Relaxed crystal structures

Pd2HfIn (Fm-3m), relaxed in r2SCAN+rVV10:
{"group": "Fm-3m", "cell": {"a": 6.519}, "sites": [["Pd", "8c", 0.25, 0.25, 0.25], ["Hf", "4a", 0, 0, 0], ["In", "4b", 0.5, 0.5, 0.5]]}

SrZnIn2Sn (I4mm), relaxed in r2SCAN+rVV10:
{"group": "I4mm", "cell": {"a": 4.752, "c": 11.559}, "sites": [["Sr", "2a", 0, 0, 0], ["Zn", "2a", 0, 0, 0.3743], ["In", "4b", 0, 0.5, 0.2582], ["Sn", "2a", 0, 0, 0.5998]]}

CaLa2In3 (P-3m1), relaxed in r2SCAN+rVV10:
{"group": "P-3m1", "cell": {"a": 5.509, "c": 13.574}, "sites": [["Ca", "2d", "1/3", "2/3", 0.1676], ["La", "1a", 0, 0, 0], ["La", "1b", 0, 0, 0.5], ["La", "2d", "1/3", "2/3", 0.6749], ["In", "2c", 0, 0, 0.2483], ["In", "2d", "1/3", "2/3", 0.4173], ["In", "2d", "1/3", "2/3", 0.9189]]}

KAu6In4 (P-6), relaxed in r2SCAN+rVV10:
{"group": "P-6", "cell": {"a": 7.749, "c": 4.583}, "sites": [["K", "1a", 0, 0, 0], ["Au", "3j", 0.49, 0.0949, 0], ["Au", "3k", 0.1343, 0.4142, 0.5], ["In", "1c", "1/3", "2/3", 0], ["In", "3k", 0.3883, 0.2689, 0.5]]}

KAu6In4 (P-6m2), relaxed in r2SCAN+rVV10:
{"group": "P-6m2", "cell": {"a": 7.79, "c": 4.541}, "sites": [["K", "1a", 0, 0, 0], ["Au", "3j", 0.5409, 0.4591, 0], ["Au", "3k", 0.2064, 0.7936, 0.5], ["In", "1c", "1/3", "2/3", 0], ["In", "3k", 0.8074, 0.1926, 0.5]]}

Pd (Fm-3m), no spin, relaxed in r2SCAN+rVV10:
{"group": "Fm-3m", "cell": {"a": 3.89}, "sites": [["Pd", "4a", 0, 0, 0]]}

In (Fm-3m), no spin, relaxed in r2SCAN+rVV10:
{"group": "Fm-3m", "cell": {"a": 4.681}, "sites": [["In", "4a", 0, 0, 0]]}

Hf (P63/mmc), no spin, relaxed in r2SCAN+rVV10:
{"group": "P6_3/mmc", "cell": {"a": 3.185, "c": 5.028}, "sites": [["Hf", "2c", "1/3", "2/3", 0.25]]}
